Relaxed point defects in Ag2ZnSiSe4 (I-4)

Each is one defect in a periodic cell, named by the atoms that it adds and removes. Nearby atoms may have rearranged, and its site needn't be the most stable one. Unless it was free, the lattice is the bulk crystal's, which may come from another functional.

Ag in place of one Se atom (Ag13Se23Si6Zn6, charge +3), loosely relaxed in r2SCAN:
48
Lattice="-8.9708 2.9903 -5.395 -2.9903 8.9708 5.395 2.9903 8.9708 -5.395" pbc="T T T"
Si -2.99 11.914 -8.109
Ag -6.208 9.028 -7.965
Ag -5.996 14.838 -7.95
Se -4.282 10.469 -6.843
Se -7.561 7.184 -6.75
Se -7.588 13.135 -6.7
Zn -6.194 11.391 -5.805
Zn -6.012 5.927 -5.357
Ag -8.923 8.99 -5.383
Ag -2.915 8.882 -5.213
Ag -5.577 14.817 -5.043
Se 1.299 7.57 -4.081
Se -1.141 10.337 -4.062
Se -7.254 4.366 -3.951
Se -4.704 7.478 -3.955
Se -7.361 16.495 -3.983
Se -7.237 10.411 -3.918
Si 0.006 8.881 -2.74
Si -5.913 8.972 -2.731
Ag -9.044 12.021 -2.708
Ag -3.106 5.854 -2.514
Si -6.171 15.242 -2.502
Ag -2.592 11.584 -2.338
Se -1.419 1.743 -1.458
Se -1.477 13.752 -1.49
Se -1.4 7.665 -1.421
Se -7.5 7.822 -1.43
Se -4.584 10.237 -1.367
Se -10.612 10.29 -1.442
Se -7.358 13.687 -1.435
Se -4.516 16.27 -1.434
Se -4.682 4.13 -1.238
Ag -5.815 6.217 -0.38
Ag -0.112 12.042 -0.079
Ag -0.003 0.087 -0.037
Zn -2.865 3.025 -0.003
Zn -2.95 8.964 -0.025
Zn -9.026 9.193 -0.003
Ag -5.915 12.032 0.026
Zn -2.993 14.912 0.04
Se -4.231 7.38 1.34
Se -1.652 4.551 1.432
Se -7.651 10.599 1.377
Se -1.732 10.586 1.354
Se -4.263 13.431 1.459
Si -2.974 5.976 2.633
Ag -5.915 8.98 2.619
Si -2.995 11.964 2.667

Ag in place of one Se atom (Ag13Se23Si6Zn6, charge -1), relaxed in r2SCAN:
48
Lattice="-8.9708 2.9903 -5.395 -2.9903 8.9708 5.395 2.9903 8.9708 -5.395" pbc="T T T"
Ag -6.241 8.826 -8.23
Si -2.997 11.874 -8.165
Ag -6.291 14.825 -7.893
Se -4.41 10.481 -7.09
Se -7.643 7.202 -6.715
Se -7.465 12.934 -6.525
Ag -8.88 3.04 -5.371
Zn -5.962 5.953 -5.398
Zn -6.038 17.992 -5.396
Ag -3.04 9.238 -5.157
Zn -5.216 11.536 -5.035
Se -7.339 16.471 -4.051
Se -4.758 7.574 -3.961
Se 1.26 7.615 -4.041
Se -7.186 10.322 -3.993
Se -7.232 4.458 -3.903
Ag -4.517 13.657 -3.931
Se -1.074 10.467 -3.835
Ag -3.422 11.357 -3.182
Ag -8.866 12.063 -2.773
Si -5.858 15.209 -2.759
Ag -3.104 5.909 -2.682
Si -0.04 14.964 -2.677
Si -6.093 8.876 -2.623
Si 0.087 8.952 -2.583
Ag -3.128 17.95 -2.649
Se -1.398 1.697 -1.455
Se -10.528 10.293 -1.481
Se -1.525 13.694 -1.52
Se -7.366 13.873 -1.503
Se -4.578 4.099 -1.374
Se -7.516 7.591 -1.362
Se -1.473 7.696 -1.442
Se -4.726 10.125 -1.246
Se -4.683 16.45 -1.163
Ag 0.104 12.003 -0.281
Ag -5.704 6.104 -0.237
Ag -5.976 12.197 -0.1
Zn -3.002 15.041 -0.076
Zn -2.886 2.972 0.009
Ag -0.031 6.06 0.018
Zn -2.949 8.995 0.034
Se -7.642 10.619 1.255
Se -1.691 10.649 1.326
Se -1.722 4.608 1.421
Se -4.256 7.451 1.442
Se -4.217 13.434 1.395
Si -2.996 11.968 2.662

Ag in place of one Se atom (Ag13Se23Si6Zn6, charge -3), loosely relaxed in r2SCAN:
48
Lattice="-8.9708 2.9903 -5.395 -2.9903 8.9708 5.395 2.9903 8.9708 -5.395" pbc="T T T"
Ag -6.492 8.869 -8.345
Ag -6.388 15.017 -7.498
Se -4.435 10.523 -7.243
Se -7.701 7.206 -6.738
Se -7.072 13.069 -5.941
Ag -8.752 15.041 -5.607
Zn -0.064 11.899 -5.44
Zn -6.089 5.954 -5.341
Ag -3.248 9.143 -5.306
Zn -5.007 11.356 -5.071
Ag -2.633 14.002 -4.655
Se 1.172 7.702 -4.128
Se -1.321 10.382 -4.086
Ag -5.214 13.572 -4.125
Se -7.12 10.238 -3.998
Se -7.388 16.686 -3.973
Se -7.318 4.437 -3.912
Se -4.801 7.509 -3.94
Ag -3.328 11.851 -3.127
Ag -8.608 12.263 -3.03
Si -5.948 2.955 -2.834
Si -5.964 15.289 -2.764
Ag -3.061 17.938 -2.757
Ag -2.927 6.05 -2.699
Si -6.064 8.843 -2.559
Si 0.187 9.285 -2.544
Se -10.446 10.309 -1.631
Se -1.41 1.685 -1.463
Se -4.533 4.228 -1.533
Se -1.433 13.663 -1.489
Se -1.39 7.764 -1.431
Se -4.587 10.167 -1.37
Se -7.404 13.973 -1.406
Se -4.649 16.462 -1.246
Se -7.31 7.564 -1.149
Ag -5.933 12.145 -0.235
Zn -8.996 9.023 -0.097
Zn -2.964 15.044 -0.106
Zn -2.966 8.904 -0.005
Ag -11.847 11.892 -0.04
Ag -0.098 6.064 0.066
Se -7.62 10.649 1.186
Se -4.298 7.29 1.339
Se -1.741 10.631 1.295
Se -4.228 13.415 1.336
Se -1.713 4.481 1.436
Si -3.035 11.948 2.636
Si -2.978 5.969 2.671

Ag in place of one Se atom (Ag13Se23Si6Zn6, charge +2, atomic moments summing to 0.7 μB), loosely relaxed in r2SCAN:
48
Lattice="-8.9708 2.9903 -5.395 -2.9903 8.9708 5.395 2.9903 8.9708 -5.395" pbc="T T T"
Ag -6.115 9.038 -7.968
Ag -5.994 14.901 -7.91
Se -7.579 7.214 -6.771
Se -4.287 10.576 -6.776
Se -7.618 13.166 -6.729
Zn -6.184 11.503 -5.728
Ag -8.951 3.042 -5.412
Zn -5.999 5.927 -5.429
Ag -8.932 8.998 -5.366
Ag -2.939 8.865 -5.25
Ag -5.307 14.341 -5.021
Se -1.195 10.365 -4.051
Se -4.754 7.505 -3.982
Se 1.276 7.569 -4.05
Se -7.339 16.499 -3.952
Se -7.265 4.415 -3.949
Se -7.262 10.435 -3.901
Si -5.988 2.983 -2.724
Si -0.022 8.907 -2.75
Si -5.965 8.959 -2.722
Ag -9.086 12.079 -2.67
Si -6.027 15.04 -2.717
Ag -3.023 17.954 -2.694
Ag -3.078 5.918 -2.588
Ag -2.733 11.71 -2.412
Se -1.406 1.729 -1.454
Se -7.359 13.691 -1.451
Se -1.472 13.739 -1.469
Se -1.415 7.682 -1.419
Se -7.452 7.781 -1.359
Se -4.607 10.23 -1.389
Se -10.585 10.264 -1.437
Se -4.569 16.223 -1.426
Se -4.621 4.152 -1.299
Ag -5.706 6.187 -0.302
Zn -2.873 3.001 -0.004
Zn -2.977 8.971 -0.027
Zn -9.046 9.108 0.03
Ag -5.944 12.021 -0.002
Ag -0.026 12.074 -0.021
Zn -3.023 14.951 -0.002
Se -1.754 10.614 1.321
Se -1.677 4.562 1.427
Se -4.237 7.431 1.406
Se -7.687 10.609 1.373
Se -4.275 13.425 1.423
Si -2.988 5.979 2.655
Si -3.008 11.981 2.657

Ag in place of one Zn atom (Ag13Se24Si6Zn5, charge -1), relaxed in r2SCAN:
48
Lattice="-8.9708 2.9903 -5.395 -2.9903 8.9708 5.395 2.9903 8.9708 -5.395" pbc="T T T"
Ag -5.981 11.973 -10.778
Ag -6.014 8.932 -8.16
Se -4.371 10.645 -6.958
Se -7.657 13.306 -6.878
Se -7.572 7.241 -6.789
Zn -5.967 5.982 -5.408
Ag -3.09 8.999 -5.417
Ag -5.996 11.958 -5.396
Zn -0.041 11.962 -5.413
Ag -2.933 14.915 -5.318
Se -1.333 10.384 -4.057
Se -7.197 4.38 -4.034
Se -4.75 7.556 -3.986
Se 1.231 7.607 -3.996
Se -7.199 16.336 -4.004
Se -7.319 10.297 -3.887
Se -4.642 13.578 -3.882
Si -5.95 2.925 -2.763
Ag -8.96 5.96 -2.735
Ag -3.005 5.991 -2.688
Si -6.046 8.917 -2.666
Si -0.045 9.038 -2.728
Si -5.913 14.973 -2.681
Si 0.004 14.95 -2.683
Ag -3.01 17.938 -2.698
Ag -2.974 11.933 -2.638
Ag -8.98 11.975 -2.644
Se -1.418 1.743 -1.402
Se -4.582 4.229 -1.435
Se -1.404 7.721 -1.415
Se -10.552 10.205 -1.362
Se -4.594 10.176 -1.387
Se -7.371 13.729 -1.41
Se -1.414 13.723 -1.377
Se -7.383 7.609 -1.347
Se -4.583 16.27 -1.335
Ag -5.918 12.015 -0.055
Ag -0.016 5.972 0.023
Zn -8.937 8.937 -0.001
Zn -2.978 8.963 -0.017
Ag -0.023 11.975 0.016
Zn -2.985 15.001 -0.002
Se -7.636 10.558 1.305
Se -1.771 4.563 1.394
Se -4.219 7.409 1.423
Se -1.742 10.55 1.411
Se -4.226 13.392 1.399
Si -2.997 11.965 2.696

Zn in place of one Se atom (Ag12Se23Si6Zn7, charge +2), relaxed in r2SCAN:
48
Lattice="-8.9708 2.9903 -5.395 -2.9903 8.9708 5.395 2.9903 8.9708 -5.395" pbc="T T T"
Ag -5.92 8.728 -8.235
Ag -5.987 14.916 -8.102
Se -4.405 10.566 -6.945
Se -7.581 7.232 -6.816
Se -7.615 13.215 -6.786
Zn -6.288 11.466 -5.844
Zn -5.959 5.959 -5.497
Ag 2.967 8.975 -5.402
Ag -3.151 9.143 -5.178
Se -7.099 16.233 -4.159
Se -7.245 4.417 -4.057
Se -1.165 10.35 -4.067
Se -4.739 7.501 -4.002
Se 1.311 7.528 -3.953
Se -7.28 10.386 -3.964
Zn -3.617 14.167 -3.139
Si -6.036 2.975 -2.785
Si -5.991 8.922 -2.752
Si -0.005 8.922 -2.71
Ag -9.046 12.013 -2.714
Si -5.839 15.017 -2.669
Ag -3.092 5.878 -2.617
Ag -3.114 17.984 -2.612
Ag -2.739 11.604 -2.451
Se -7.331 13.709 -1.526
Se -1.598 13.8 -1.495
Se -1.41 1.722 -1.433
Se -7.404 7.693 -1.421
Se -1.458 7.68 -1.44
Se -10.589 10.214 -1.4
Se -4.66 10.239 -1.398
Se -4.674 4.15 -1.336
Se -4.688 16.394 -1.221
Zn -2.927 2.999 -0.053
Ag -5.776 6.107 -0.143
Zn -3.012 8.989 -0.079
Ag -0.014 5.983 -0.013
Zn -8.948 9.003 -0.037
Ag -6.029 12.034 -0.03
Ag -0.117 12.015 -0.02
Zn -3.123 15.076 0.135
Se -1.747 4.57 1.4
Se -4.291 7.469 1.447
Se -7.709 10.581 1.351
Se -1.777 10.559 1.351
Se -4.303 13.371 1.4
Si -2.986 6.008 2.639
Si -3.017 11.967 2.667

Zn in place of one Se atom (Ag12Se23Si6Zn7, charge +4), relaxed in r2SCAN:
48
Lattice="-8.9708 2.9903 -5.395 -2.9903 8.9708 5.395 2.9903 8.9708 -5.395" pbc="T T T"
Ag -6.083 8.783 -8.224
Si -3.065 11.884 -8.126
Se -4.355 10.386 -6.962
Se -7.468 13.074 -6.944
Se -7.609 7.226 -6.783
Zn -6.22 11.331 -5.889
Ag -8.975 8.994 -5.384
Zn -6.141 5.949 -5.327
Ag -8.772 14.343 -5.179
Ag -3.108 9.063 -5.118
Se -7.277 16.267 -4.242
Se 1.295 7.482 -4.098
Se -1.121 10.254 -4.115
Se -4.77 7.485 -3.979
Se -7.305 10.432 -3.977
Se -7.317 4.348 -3.949
Zn -2.996 15.327 -2.935
Si 0.006 8.822 -2.761
Si -6.034 8.961 -2.773
Ag -9.148 12.014 -2.831
Ag -8.978 6.026 -2.738
Ag -2.667 11.455 -2.485
Ag -3.263 5.867 -2.444
Si -6.464 15.325 -2.437
Se -1.662 13.743 -1.635
Se -1.465 7.648 -1.455
Se -4.731 10.334 -1.455
Se -7.404 7.696 -1.427
Se -10.55 10.191 -1.418
Se -7.507 13.681 -1.434
Se -4.67 16.232 -1.415
Se -1.363 1.694 -1.349
Se -4.753 4.051 -1.223
Ag -5.529 6.304 -0.364
Zn -2.967 9.165 -0.326
Zn -8.911 9.025 -0.072
Zn -2.927 2.965 -0.046
Ag -11.902 11.905 -0.021
Ag -6.009 12.075 0.029
Zn -3.031 14.817 0.216
Se -7.729 10.599 1.308
Se -1.897 10.576 1.337
Se -1.737 4.542 1.362
Se -4.124 7.531 1.417
Se -4.409 13.407 1.534
Si -2.919 5.947 2.653
Ag -6.006 9.221 2.661
Si -3.067 11.983 2.715

Zn in place of one Se atom (Ag12Se23Si6Zn7, charge -2), relaxed in r2SCAN:
48
Lattice="-8.9708 2.9903 -5.395 -2.9903 8.9708 5.395 2.9903 8.9708 -5.395" pbc="T T T"
Ag -6.226 8.908 -8.164
Ag -6.066 14.977 -7.742
Se -4.438 10.6 -6.989
Se -7.665 7.221 -6.734
Se -7.536 13.033 -6.654
Ag -8.824 15.012 -5.509
Zn -5.971 17.882 -5.362
Zn -6.103 5.956 -5.3
Ag -3.22 9.082 -5.281
Zn -5.739 11.849 -5.279
Ag -2.755 14.493 -4.989
Se 1.251 7.602 -4.071
Se -1.225 10.345 -4.126
Zn -4.858 13.547 -3.971
Se -7.324 4.404 -3.879
Se -4.818 7.522 -3.932
Se -7.267 10.277 -3.93
Se -7.319 16.474 -3.924
Ag -2.768 12.301 -3.348
Ag -2.928 5.997 -2.801
Si -5.971 2.932 -2.747
Si 0.012 9.016 -2.731
Ag -8.901 12.04 -2.709
Si -6.015 15.01 -2.666
Ag -3.074 17.83 -2.693
Si -6.049 8.9 -2.586
Se -1.4 1.688 -1.485
Se -4.49 4.219 -1.548
Se -1.436 7.726 -1.46
Se -4.519 10.277 -1.549
Se -10.458 10.225 -1.435
Se -1.377 13.749 -1.388
Se -7.49 13.803 -1.302
Se -4.714 16.347 -1.233
Se -7.246 7.574 -1.118
Ag -5.947 11.98 -0.154
Zn -2.958 2.993 -0.068
Zn -2.977 9.057 -0.075
Zn -3.019 15.04 -0.081
Ag -0.082 6.041 0.046
Ag -11.884 11.963 -0.047
Se -7.668 10.57 1.306
Se -1.674 10.611 1.33
Se -4.205 13.359 1.313
Se -4.166 7.44 1.372
Se -1.717 4.52 1.453
Si -2.985 11.95 2.641
Si -2.957 6.009 2.699

Zn in place of one Se atom (Ag12Se23Si6Zn7, charge -4), loosely relaxed in r2SCAN:
48
Lattice="-8.9708 2.9903 -5.395 -2.9903 8.9708 5.395 2.9903 8.9708 -5.395" pbc="T T T"
Ag -6.474 9.074 -7.896
Ag -6.276 15.101 -7.721
Se -4.298 10.57 -6.997
Se -7.749 7.154 -6.605
Se -7.434 13.012 -6.608
Ag -8.722 15.036 -5.516
Zn -5.991 5.971 -5.268
Ag -8.948 9.262 -5.306
Zn -5.398 11.97 -5.305
Zn -6.081 17.563 -5.26
Ag -3.012 9.094 -5.198
Ag -2.404 14.029 -4.914
Zn -4.924 14.062 -4.383
Se 1.244 7.662 -4.117
Se -7.058 10.541 -4.134
Se -4.906 7.716 -4.009
Se -1.238 10.561 -3.979
Se -7.264 4.408 -3.882
Se -7.59 16.545 -3.638
Ag -3.49 12.162 -3.306
Ag -3.044 6.236 -2.948
Si -5.9 2.885 -2.847
Ag -8.879 11.94 -2.835
Ag -3.128 17.752 -2.816
Si 0.035 9.107 -2.725
Si -6.106 15.019 -2.672
Si -6.3 9.023 -2.477
Se -4.328 4.159 -1.733
Se -4.441 10.353 -1.586
Se -1.399 1.581 -1.515
Se -1.44 7.763 -1.502
Se -1.367 13.688 -1.475
Se -10.386 10.119 -1.434
Se -7.474 13.712 -1.299
Se -4.679 16.277 -1.23
Se -7.516 6.92 -0.569
Zn -2.917 2.954 -0.102
Zn -2.972 9.106 -0.104
Ag -11.769 11.927 -0.071
Ag -5.861 11.963 -0.103
Zn -2.941 14.976 -0.089
Se -7.707 10.462 1.162
Se -1.651 4.598 1.338
Se -4.167 7.375 1.293
Se -1.657 10.622 1.351
Se -4.193 13.403 1.396
Si -2.938 5.998 2.664
Si -2.992 11.927 2.678

Zn in place of one Se atom (Ag12Se23Si6Zn7, charge +3, atomic moments summing to 0.7 μB), relaxed in r2SCAN:
48
Lattice="-8.9708 2.9903 -5.395 -2.9903 8.9708 5.395 2.9903 8.9708 -5.395" pbc="T T T"
Ag -6.034 8.803 -8.119
Se -4.33 10.485 -6.931
Se -7.505 13.16 -6.85
Se -7.599 7.171 -6.796
Zn -6.238 11.383 -5.884
Zn -5.923 5.904 -5.534
Ag -3.124 9.175 -5.021
Ag -8.657 14.489 -4.964
Se -7.206 4.365 -4.088
Se -7.167 16.375 -4.053
Se -4.784 7.505 -4.017
Se 1.324 7.525 -3.982
Se -7.315 10.41 -4
Se -1.12 10.366 -4.025
Zn -3.423 14.914 -3.074
Si -6.008 2.92 -2.808
Ag -8.963 5.908 -2.827
Si -6.065 8.93 -2.777
Ag -9.053 12.112 -2.816
Si 0.01 8.887 -2.705
Si -5.836 15.151 -2.649
Ag -3.114 17.918 -2.619
Ag -3.202 5.91 -2.542
Ag -2.729 11.482 -2.378
Se -7.264 13.712 -1.566
Se -1.741 13.793 -1.596
Se -1.427 1.691 -1.451
Se -7.492 7.68 -1.481
Se -10.615 10.238 -1.483
Se -1.448 7.659 -1.431
Se -4.753 10.244 -1.409
Se -4.697 4.084 -1.322
Se -4.692 16.457 -1.096
Ag -5.72 6.192 -0.371
Zn -3.062 9.009 -0.2
Zn -2.909 2.99 -0.079
Zn -9.007 9.034 -0.099
Ag -0.008 5.939 -0.003
Ag -6.041 12.066 0.023
Zn -3.1 15.01 0.183
Se -7.692 10.524 1.316
Se -1.884 10.561 1.283
Se -1.776 4.556 1.388
Se -4.319 7.447 1.4
Se -4.362 13.412 1.469
Si -3.031 5.967 2.645
Si -3.061 11.967 2.658
Ag -2.998 8.968 5.361

Zn in place of one Se atom (Ag12Se23Si6Zn7, charge -1, atomic moments summing to 0.6 μB), relaxed in r2SCAN:
48
Lattice="-8.9708 2.9903 -5.395 -2.9903 8.9708 5.395 2.9903 8.9708 -5.395" pbc="T T T"
Ag -6.214 8.916 -8.162
Ag -6.084 14.984 -7.828
Se -4.349 10.504 -6.97
Se -7.657 7.219 -6.726
Se -7.502 13.054 -6.649
Ag -8.913 14.978 -5.495
Zn -5.626 11.789 -5.366
Zn -5.999 17.891 -5.387
Zn -6.107 5.949 -5.288
Ag -8.992 9.055 -5.335
Ag -3.09 9.065 -5.172
Ag -2.895 14.558 -5.187
Se 1.24 7.609 -4.056
Se -7.192 10.34 -3.952
Se -1.183 10.403 -3.996
Zn -4.952 13.591 -3.984
Se -7.347 16.456 -3.963
Se -7.309 4.384 -3.858
Se -4.799 7.522 -3.934
Ag -2.836 12.367 -3.379
Ag -2.943 5.997 -2.755
Si -5.949 2.908 -2.748
Si 0.034 8.991 -2.669
Ag -8.895 12.029 -2.708
Ag -3.069 17.874 -2.709
Si -6.004 8.932 -2.602
Si -6.056 15.059 -2.62
Se -1.39 1.666 -1.465
Se -4.481 4.167 -1.505
Se -10.495 10.225 -1.454
Se -4.49 10.298 -1.547
Se -1.427 7.728 -1.418
Se -1.431 13.724 -1.442
Se -7.487 13.797 -1.291
Se -7.284 7.607 -1.193
Se -4.682 16.354 -1.249
Ag -5.936 11.979 -0.151
Zn -3.034 15.015 -0.053
Zn -2.912 2.957 -0.043
Zn -3.007 9.045 -0.048
Ag -11.874 11.954 -0.021
Se -4.234 7.392 1.341
Se -7.669 10.561 1.279
Se -4.226 13.358 1.345
Se -1.708 4.554 1.421
Se -1.698 10.585 1.361
Si -2.985 6.002 2.671
Si -2.992 11.948 2.664

Zn in place of one Se atom (Ag12Se23Si6Zn7, charge -3, atomic moments summing to 0.5 μB), relaxed in r2SCAN:
48
Lattice="-8.9708 2.9903 -5.395 -2.9903 8.9708 5.395 2.9903 8.9708 -5.395" pbc="T T T"
Ag -6.46 9.107 -7.859
Ag -6.332 15.165 -7.711
Se -4.264 10.545 -6.966
Se -7.47 13.028 -6.676
Se -7.729 7.133 -6.619
Se -4.567 15.882 -5.967
Ag -8.793 15.018 -5.528
Ag -8.883 9.244 -5.362
Zn -5.347 11.928 -5.282
Zn -5.992 5.959 -5.247
Zn -6.101 17.574 -5.241
Ag -2.953 9.102 -5.146
Ag -2.447 14.104 -5.014
Zn -4.933 14.095 -4.344
Se 1.238 7.665 -4.116
Se -7.051 10.568 -4.128
Se -4.886 7.719 -4.021
Se -1.188 10.574 -3.924
Se -7.256 4.409 -3.84
Se -7.642 16.528 -3.665
Ag -3.467 12.191 -3.331
Ag -3.047 6.202 -2.971
Si -5.889 2.88 -2.833
Ag -8.875 11.95 -2.804
Ag -3.127 17.788 -2.805
Si 0.029 9.058 -2.714
Si -6.161 15.038 -2.65
Si -6.271 9.031 -2.49
Se -4.299 4.117 -1.706
Se -4.422 10.364 -1.612
Se -1.38 1.558 -1.507
Se -1.44 7.746 -1.504
Se -1.411 13.689 -1.52
Se -10.408 10.113 -1.424
Se -7.473 13.701 -1.277
Se -4.694 16.286 -1.255
Zn -2.852 2.931 -0.083
Zn -2.988 9.105 -0.117
Ag -5.859 11.935 -0.113
Zn -2.976 14.976 -0.099
Ag -11.735 11.941 -0.049
Se -7.714 10.459 1.163
Se -1.642 4.632 1.318
Se -4.188 7.377 1.288
Se -1.667 10.592 1.35
Se -4.193 13.384 1.386
Si -2.948 6.006 2.652
Si -2.99 11.913 2.675

Zn in place of one Ag atom (Ag11Se24Si6Zn7, charge +1), relaxed in r2SCAN:
48
Lattice="-8.9708 2.9903 -5.395 -2.9903 8.9708 5.395 2.9903 8.9708 -5.395" pbc="T T T"
Ag -6.003 8.964 -8.112
Si -3.016 11.899 -8.098
Se -7.562 7.239 -6.791
Se -4.418 10.673 -6.785
Se -7.543 13.245 -6.802
Zn -5.994 5.968 -5.431
Ag -3.018 8.937 -5.361
Ag -8.959 8.991 -5.385
Zn -5.981 11.969 -5.391
Zn -0.024 11.984 -5.382
Ag -8.95 14.964 -5.378
Zn -5.981 17.955 -5.365
Se -7.312 4.303 -4.078
Se 1.335 7.636 -4.089
Se -4.769 7.527 -3.987
Se -7.241 10.391 -3.995
Se -1.264 10.387 -4.017
Se -4.724 13.553 -4.005
Se -7.229 16.363 -3.983
Ag -8.973 5.989 -2.736
Ag -2.999 5.976 -2.715
Si -6.008 8.96 -2.703
Si 0.031 9.023 -2.726
Ag -8.963 11.947 -2.665
Ag -3.03 11.947 -2.701
Si -5.978 14.943 -2.69
Si -0.062 14.976 -2.711
Ag -2.99 17.939 -2.654
Se -1.356 7.704 -1.472
Se -4.604 4.237 -1.436
Se -7.443 7.721 -1.414
Se -4.583 10.202 -1.4
Se -7.38 13.68 -1.385
Se -1.413 13.671 -1.417
Se -4.575 16.201 -1.371
Se -1.33 1.675 -1.318
Se -10.645 10.298 -1.325
Zn -2.955 8.954 -0.062
Ag -5.992 5.997 -0.014
Ag -5.936 11.969 0.011
Zn -2.973 14.928 -0.03
Se -1.75 4.625 1.4
Se -4.259 7.421 1.369
Se -7.69 10.548 1.401
Se -1.702 10.52 1.382
Se -4.207 13.351 1.431
Si -2.933 11.927 2.687
Zn -2.995 8.966 5.385

Zn in place of one Si atom (Ag12Se24Si5Zn7, charge -2), relaxed in r2SCAN:
48
Lattice="-8.9708 2.9903 -5.395 -2.9903 8.9708 5.395 2.9903 8.9708 -5.395" pbc="T T T"
Ag -5.964 11.96 -10.767
Ag -5.945 8.867 -8.147
Si -2.991 11.904 -8.095
Ag -6.043 14.972 -7.977
Se -7.568 7.209 -6.755
Se -4.377 10.627 -6.816
Se -7.575 13.181 -6.712
Zn -5.994 5.857 -5.385
Ag -8.96 8.988 -5.388
Zn -5.857 11.953 -5.398
Zn -6.102 17.959 -5.405
Ag -2.963 8.963 -5.326
Se -4.646 13.479 -4.075
Se -7.293 16.396 -4.109
Se -4.775 7.553 -4.012
Se -7.214 10.388 -4.02
Se -1.204 10.397 -3.957
Se -7.289 4.392 -3.891
Se 1.32 7.557 -3.919
Ag -2.984 5.985 -2.78
Ag -3.038 11.936 -2.774
Si -6.004 8.966 -2.707
Si 0.038 8.972 -2.678
Ag -8.934 12.007 -2.672
Zn -5.967 14.957 -2.689
Ag -2.986 17.921 -2.625
Se -10.58 10.283 -1.487
Se -1.454 13.729 -1.456
Se -1.388 1.732 -1.413
Se -4.537 4.217 -1.449
Se -1.417 7.711 -1.423
Se -7.412 7.758 -1.38
Se -4.593 10.222 -1.394
Se -7.454 13.628 -1.317
Se -4.505 16.298 -1.305
Ag -5.997 5.946 -0.051
Zn -2.98 2.984 -0.018
Zn -3.001 8.977 -0.025
Ag -5.989 11.981 0.037
Ag -0.034 12.019 -0.035
Zn -2.964 15.07 -0.02
Se -4.262 7.385 1.333
Se -1.738 4.579 1.391
Se -7.733 10.518 1.385
Se -1.74 10.561 1.366
Se -4.185 13.381 1.366
Si -3.027 5.995 2.664
Si -2.973 11.971 2.683

Zn in place of one Si atom (Ag12Se24Si5Zn7, charge -1, atomic moments summing to 0.7 μB), relaxed in r2SCAN:
48
Lattice="-8.9708 2.9903 -5.395 -2.9903 8.9708 5.395 2.9903 8.9708 -5.395" pbc="T T T"
Ag -5.934 8.882 -8.122
Si -2.997 11.913 -8.09
Ag -6.044 14.97 -7.975
Se -7.553 7.207 -6.765
Se -4.372 10.625 -6.802
Se -7.583 13.193 -6.704
Ag -8.952 2.992 -5.379
Zn -6.003 5.863 -5.361
Ag -8.947 8.988 -5.401
Zn -5.873 11.95 -5.39
Zn -6.091 17.942 -5.416
Ag -2.952 8.968 -5.307
Se -4.645 13.493 -4.068
Se -7.294 16.378 -4.106
Se -4.769 7.558 -4.015
Se -7.226 10.397 -4.008
Se -1.191 10.399 -3.962
Se -7.298 4.388 -3.888
Se 1.329 7.561 -3.92
Ag -2.974 5.983 -2.793
Ag -3.021 11.951 -2.783
Si -6.001 8.97 -2.714
Si 0.04 8.968 -2.672
Ag -8.967 12.009 -2.669
Zn -5.968 14.946 -2.649
Ag -2.99 17.934 -2.645
Se -4.53 4.22 -1.458
Se -10.588 10.264 -1.477
Se -1.467 13.738 -1.463
Se -1.386 1.73 -1.414
Se -1.416 7.704 -1.427
Se -7.399 7.752 -1.382
Se -4.58 10.243 -1.415
Se -7.467 13.611 -1.302
Se -4.498 16.308 -1.307
Ag -5.994 5.935 -0.074
Zn -2.971 2.993 -0.024
Zn -2.991 8.976 -0.031
Ag -6.009 11.944 0.037
Ag -0.063 12.044 -0.043
Zn -2.973 15.069 0.007
Se -4.276 7.392 1.331
Se -4.192 13.36 1.349
Se -1.725 4.581 1.383
Se -7.746 10.508 1.386
Se -1.728 10.556 1.369
Si -3.019 5.995 2.64
Si -2.972 11.967 2.688

Si in place of one Se atom (Ag12Se23Si7Zn6, charge -2), relaxed in r2SCAN:
48
Lattice="-8.9708 2.9903 -5.395 -2.9903 8.9708 5.395 2.9903 8.9708 -5.395" pbc="T T T"
Ag -6.028 8.939 -8.114
Ag -5.999 14.909 -7.977
Se -4.448 10.717 -6.875
Se -7.624 7.24 -6.779
Se -7.584 13.14 -6.767
Zn -6.003 5.982 -5.405
Ag -3.061 9.053 -5.414
Zn -0.035 11.96 -5.414
Ag -8.868 14.972 -5.387
Zn -5.97 17.872 -5.37
Zn -5.84 12.108 -5.281
Ag -3.026 14.901 -5.23
Se -7.22 10.367 -4.054
Se -7.236 4.394 -3.991
Se -4.762 7.582 -4.014
Se 1.246 7.562 -4.024
Se -1.287 10.4 -3.99
Si -4.562 13.528 -4.019
Se -7.225 16.389 -3.928
Ag -3.015 5.98 -2.761
Ag -3.125 12.03 -2.803
Si -5.852 14.862 -2.781
Si -5.97 2.955 -2.721
Si -6.031 8.97 -2.7
Si -0.015 8.982 -2.734
Ag -8.885 11.976 -2.702
Si 0.031 14.945 -2.672
Ag -3.026 17.858 -2.675
Se -1.434 7.701 -1.453
Se -1.422 1.718 -1.426
Se -4.562 4.251 -1.443
Se -7.353 7.667 -1.369
Se -10.486 10.226 -1.405
Se -4.598 10.186 -1.375
Se -1.361 13.696 -1.376
Se -7.426 13.764 -1.399
Se -4.629 16.246 -1.318
Ag -6.002 12.017 -0.082
Zn -2.994 14.977 -0.07
Ag -0.05 6.005 0.037
Zn -2.977 8.971 -0.016
Ag -11.937 11.949 -0.015
Se -1.73 4.532 1.423
Se -4.179 7.39 1.405
Se -7.681 10.546 1.366
Se -1.714 10.567 1.38
Se -4.227 13.361 1.359
Si -3 11.951 2.671
